Relaxed structures: Pnma SrHfO3(010) on Fm-3m NiO(100)

1 cell of SrHfO3(010) on 2 of NiO(100), with [001] along [01-1]; the film is strained by +1.8% and +1.6% in the plane and −0.8% along its normal. The learned potential PET-MAD placed the film on the substrate, for up to three pairs of terminations. DFT then relaxed up to 6 Å on each side of the interface, with the rest of the substrate held and the rest of the film rigid, and the same atoms of each slab alone.

The interface (10 Hf, 36 Ni, 66 O and 10 Sr atoms), relaxed in r2SCAN+rVV10:
122
Lattice="0 5.8625 0 -5.8727 0 0 0 0 50.4" pbc="T T F"
O -4.407 1.442 6.593
O -1.47 1.442 6.593
Ni -2.939 2.907 6.608
Ni -0.003 2.907 6.608
O -4.407 4.373 6.593
O -1.471 4.373 6.593
Ni -2.939 5.839 6.605
Ni -0.003 5.839 6.605
Ni -4.407 1.441 8.704
Ni -1.471 1.441 8.704
O -2.939 2.906 8.725
O -0.003 2.906 8.725
Ni -4.407 4.372 8.704
Ni -1.471 4.372 8.704
O -2.938 5.838 8.722
O -0.002 5.838 8.722
O -4.405 1.441 10.825
O -1.469 1.441 10.825
Ni -2.937 2.906 10.807
Ni -0.001 2.906 10.807
O -4.406 4.372 10.825
O -1.469 4.372 10.825
Ni -2.938 5.838 10.806
Ni -0.001 5.838 10.806
Ni -4.404 1.44 12.917
Ni -1.468 1.44 12.917
O -2.936 2.906 12.917
O 0 2.906 12.917
Ni -4.404 4.371 12.917
Ni -1.468 4.371 12.917
O -2.936 5.837 12.917
O 0 5.837 12.917
O -4.404 1.445 14.991
O -1.468 1.445 14.991
Ni -2.936 2.911 14.991
Ni 0 2.911 14.991
O -4.404 4.376 14.991
O -1.468 4.376 14.991
Ni -2.936 5.842 14.991
Ni 0 5.842 14.991
Ni -4.404 1.45 17.066
Ni -1.468 1.45 17.066
O -2.936 2.916 17.066
O 0 2.916 17.066
Ni -4.404 4.382 17.066
Ni -1.468 4.382 17.066
O -2.936 5.847 17.066
O 0 5.847 17.066
O -4.404 1.453 19.146
O -1.468 4.383 19.146
O -1.468 1.452 19.163
Ni -5.872 2.918 19.159
Ni -2.936 2.918 19.159
O -4.404 4.382 19.163
Ni -2.936 5.849 19.159
Ni 0 5.849 19.159
Ni -4.403 1.459 21.243
Ni -1.467 1.458 21.236
Ni -4.403 4.387 21.236
Ni -1.467 4.386 21.244
O -2.934 2.921 21.257
O 0.001 2.921 21.257
O -5.871 5.853 21.256
O -2.936 5.853 21.257
O -4.402 1.476 23.243
O -1.466 4.375 23.243
Ni -5.871 5.854 23.349
O -1.467 1.479 23.364
Ni -5.869 2.923 23.364
Ni -2.934 2.923 23.363
O -4.402 4.368 23.365
Ni -2.933 5.854 23.351
O -5.866 5.853 25.421
O -2.93 5.85 25.428
Hf -1.455 1.435 25.53
Hf -4.392 4.404 25.531
O -5.864 2.918 25.651
O -2.928 2.922 25.657
Sr -4.357 1.445 27.424
Sr -1.416 4.395 27.42
O -1.495 1.124 27.52
O -4.454 4.713 27.521
O -5.683 2.731 29.276
O -2.748 3.105 29.256
Hf -1.486 1.469 29.552
Hf -4.421 4.369 29.553
O -3.104 0.155 29.811
O -0.166 5.682 29.824
Sr -4.552 1.434 31.561
O -1.396 1.869 31.561
O -4.298 3.967 31.562
Sr -1.617 4.408 31.561
O -3.113 0.161 33.3
O -0.171 5.687 33.283
Hf -1.473 1.457 33.581
Hf -4.411 4.388 33.582
O -5.707 2.753 33.861
O -2.776 3.089 33.88
O -1.548 1.046 35.601
Sr -4.267 1.48 35.601
Sr -1.329 4.369 35.602
O -4.521 4.809 35.602
O -5.706 2.752 37.341
O -2.776 3.089 37.324
Hf -1.474 1.458 37.622
Hf -4.41 4.387 37.622
O -3.113 0.162 37.903
O -0.171 5.687 37.92
Sr -4.559 1.441 39.612
O -1.381 1.873 39.634
O -4.303 3.976 39.634
Sr -1.623 4.408 39.618
O -3.159 0.207 41.394
O -0.224 5.64 41.393
Hf -1.44 1.477 41.698
Hf -4.377 4.372 41.699
O -5.643 2.695 41.941
O -2.707 3.153 41.95
Sr -4.164 1.321 43.49
Sr -1.229 4.53 43.496
O -1.655 1.056 43.665
O -4.595 4.795 43.665

The strained slab of Pnma SrHfO3(010) alone (10 Hf, 30 O and 10 Sr atoms), relaxed in r2SCAN+rVV10:
50
Lattice="0 5.8625 0 -5.8727 0 0 0 0 32" pbc="T T F"
O -5.871 5.846 6.841
O -2.934 5.847 6.873
Hf -1.46 1.393 7.088
Hf -4.402 4.438 7.088
O -5.866 2.912 7.258
O -2.931 2.919 7.263
Sr -4.379 1.49 8.868
Sr -1.442 4.343 8.862
O -1.468 1.071 9.004
O -4.444 4.761 9.004
O -5.725 2.77 10.744
O -2.791 3.061 10.72
Hf -1.49 1.462 11.042
Hf -4.426 4.373 11.043
O -3.072 0.121 11.317
O -0.135 5.712 11.336
Sr -4.549 1.433 13.039
O -1.392 1.867 13.04
O -4.295 3.965 13.04
Sr -1.614 4.406 13.04
O -3.109 0.159 14.779
O -0.168 5.685 14.762
Hf -1.469 1.456 15.06
Hf -4.407 4.387 15.061
O -5.703 2.751 15.34
O -2.772 3.087 15.358
O -1.544 1.044 17.08
Sr -4.263 1.478 17.08
Sr -1.325 4.367 17.081
O -4.518 4.808 17.081
O -5.702 2.75 18.819
O -2.772 3.087 18.802
Hf -1.47 1.456 19.1
Hf -4.406 4.386 19.101
O -3.11 0.16 19.381
O -0.167 5.686 19.398
Sr -4.556 1.44 21.09
O -1.377 1.871 21.112
O -4.3 3.974 21.112
Sr -1.619 4.406 21.096
O -3.155 0.205 22.873
O -0.22 5.639 22.872
Hf -1.436 1.476 23.177
Hf -4.373 4.37 23.178
O -5.639 2.693 23.42
O -2.703 3.151 23.428
Sr -4.161 1.319 24.968
Sr -1.225 4.529 24.974
O -1.651 1.055 25.144
O -4.591 4.793 25.143

The interface (10 Hf, 36 Ni, 66 O and 10 Sr atoms), relaxed in r2SCAN+rVV10:
122
Lattice="0 5.8625 0 -5.8727 0 0 0 0 51.2" pbc="T T F"
O -4.407 1.442 6.801
O -1.47 1.442 6.801
Ni -2.939 2.907 6.816
Ni -0.003 2.907 6.816
O -4.407 4.373 6.801
O -1.471 4.373 6.801
Ni -2.939 5.839 6.813
Ni -0.003 5.839 6.813
Ni -4.407 1.441 8.912
Ni -1.471 1.441 8.912
O -2.939 2.906 8.933
O -0.003 2.906 8.933
Ni -4.407 4.372 8.912
Ni -1.471 4.372 8.912
O -2.938 5.838 8.93
O -0.002 5.838 8.93
O -4.405 1.441 11.033
O -1.469 1.441 11.033
Ni -2.937 2.906 11.015
Ni -0.001 2.906 11.015
O -4.406 4.372 11.033
O -1.469 4.372 11.033
Ni -2.938 5.838 11.014
Ni -0.001 5.838 11.014
Ni -4.404 1.44 13.124
Ni -1.468 1.44 13.124
O -2.936 2.906 13.124
O 0 2.906 13.124
Ni -4.404 4.371 13.124
Ni -1.468 4.371 13.124
O -2.936 5.837 13.124
O 0 5.837 13.124
O -4.404 1.445 15.199
O -1.468 1.445 15.199
Ni -2.936 2.911 15.199
Ni 0 2.911 15.199
O -4.404 4.376 15.199
O -1.468 4.376 15.199
Ni -2.936 5.842 15.199
Ni 0 5.842 15.199
Ni -4.404 1.45 17.273
Ni -1.468 1.45 17.273
O -2.936 2.916 17.273
O 0 2.916 17.273
Ni -4.404 4.382 17.273
Ni -1.468 4.382 17.273
O -2.936 5.847 17.273
O 0 5.847 17.273
Ni -2.942 2.921 19.346
Ni -0.005 5.849 19.345
O -4.409 1.452 19.365
O -1.472 1.455 19.365
Ni -0.002 2.921 19.384
O -4.408 4.386 19.368
O -1.473 4.383 19.368
Ni -2.939 5.848 19.384
O -2.947 2.924 21.4
O -0.011 5.844 21.399
Ni -4.414 1.453 21.462
Ni -1.478 1.47 21.463
O -0.003 2.937 21.469
Ni -4.415 4.401 21.48
Ni -1.478 4.384 21.479
O -2.939 5.846 21.469
Ni -3.015 2.955 23.355
Ni -0.079 5.859 23.351
O -4.432 1.432 23.526
O -1.494 1.489 23.526
O -4.434 4.422 23.626
O -1.5 4.361 23.628
Ni -2.926 0.031 23.832
Ni -5.863 2.89 23.831
O -2.799 0.291 25.904
O -5.734 2.62 25.903
Sr -5.296 0.066 26.088
Sr -2.361 2.836 26.09
O -3.854 4.157 27.705
O -0.918 4.614 27.7
Hf -5.522 2.935 27.907
Hf -2.585 5.834 27.907
O -4.296 1.247 28.181
O -1.36 1.661 28.179
Sr -5.707 0.003 29.979
Sr -2.77 2.903 29.983
O -5.486 3.318 29.958
O -2.535 5.453 29.958
O -4.262 1.286 31.677
O -1.331 1.623 31.694
Hf -5.564 2.919 31.976
Hf -2.629 5.85 31.976
O -3.925 4.214 32.255
O -0.994 4.551 32.274
O -2.74 0.408 33.996
O -5.638 2.507 33.995
Sr -2.485 2.941 33.995
Sr -5.42 5.83 33.996
O -3.924 4.213 35.735
O -0.994 4.55 35.718
Hf -5.565 2.919 36.016
Hf -2.628 5.849 36.016
O -4.262 1.286 36.314
O -1.332 1.624 36.297
Sr -5.708 0.007 38.036
Sr -2.771 2.896 38.035
O -5.487 3.33 38.036
O -2.517 5.428 38.036
O -4.262 1.286 39.757
O -1.331 1.623 39.775
Hf -5.592 2.932 40.037
Hf -2.656 5.836 40.035
O -3.917 4.203 40.324
O -0.981 4.563 40.345
O -2.676 0.345 42.072
O -5.58 2.553 42.072
Sr -2.603 2.952 42.214
Sr -5.538 5.82 42.225
O -4.095 4.372 43.833
O -1.159 4.386 43.829
Hf -2.627 0.04 43.993
Hf -5.559 2.863 43.992
O -4.107 1.443 44.215
O -1.169 1.454 44.194

The strained slab of Pnma SrHfO3(010) alone (10 Hf, 30 O and 10 Sr atoms), relaxed in r2SCAN+rVV10:
50
Lattice="0 5.8625 0 -5.8727 0 0 0 0 32" pbc="T T F"
O -2.827 0.391 6.859
O -5.761 2.519 6.859
Sr -5.339 0.127 7.036
Sr -2.402 2.784 7.039
O -3.876 4.154 8.587
O -0.94 4.618 8.581
Hf -5.551 2.937 8.829
Hf -2.614 5.835 8.828
O -4.336 1.239 9.131
O -1.399 1.67 9.13
Sr -5.739 0.008 10.913
Sr -2.802 2.902 10.917
O -5.503 3.333 10.885
O -2.552 5.44 10.886
O -4.285 1.286 12.604
O -1.354 1.623 12.621
Hf -5.587 2.919 12.902
Hf -2.652 5.851 12.902
O -3.948 4.215 13.182
O -1.017 4.551 13.2
O -2.763 0.409 14.922
O -5.661 2.508 14.922
Sr -2.508 2.942 14.922
Sr -5.443 5.831 14.923
O -1.017 4.551 16.644
O -3.947 4.214 16.661
Hf -5.588 2.92 16.942
Hf -2.651 5.849 16.942
O -4.285 1.287 17.24
O -1.355 1.624 17.223
Sr -5.731 0.008 18.962
Sr -2.793 2.897 18.962
O -5.51 3.331 18.962
O -2.54 5.429 18.962
O -4.285 1.286 20.684
O -1.354 1.623 20.701
Hf -5.615 2.933 20.963
Hf -2.679 5.836 20.962
O -3.94 4.204 21.251
O -1.004 4.563 21.272
O -2.699 0.346 22.998
O -5.603 2.554 22.999
Sr -2.626 2.953 23.141
Sr -5.561 5.82 23.151
O -4.117 4.373 24.759
O -1.182 4.387 24.755
Hf -2.65 0.041 24.919
Hf -5.582 2.864 24.919
O -4.13 1.444 25.142
O -1.192 1.454 25.12
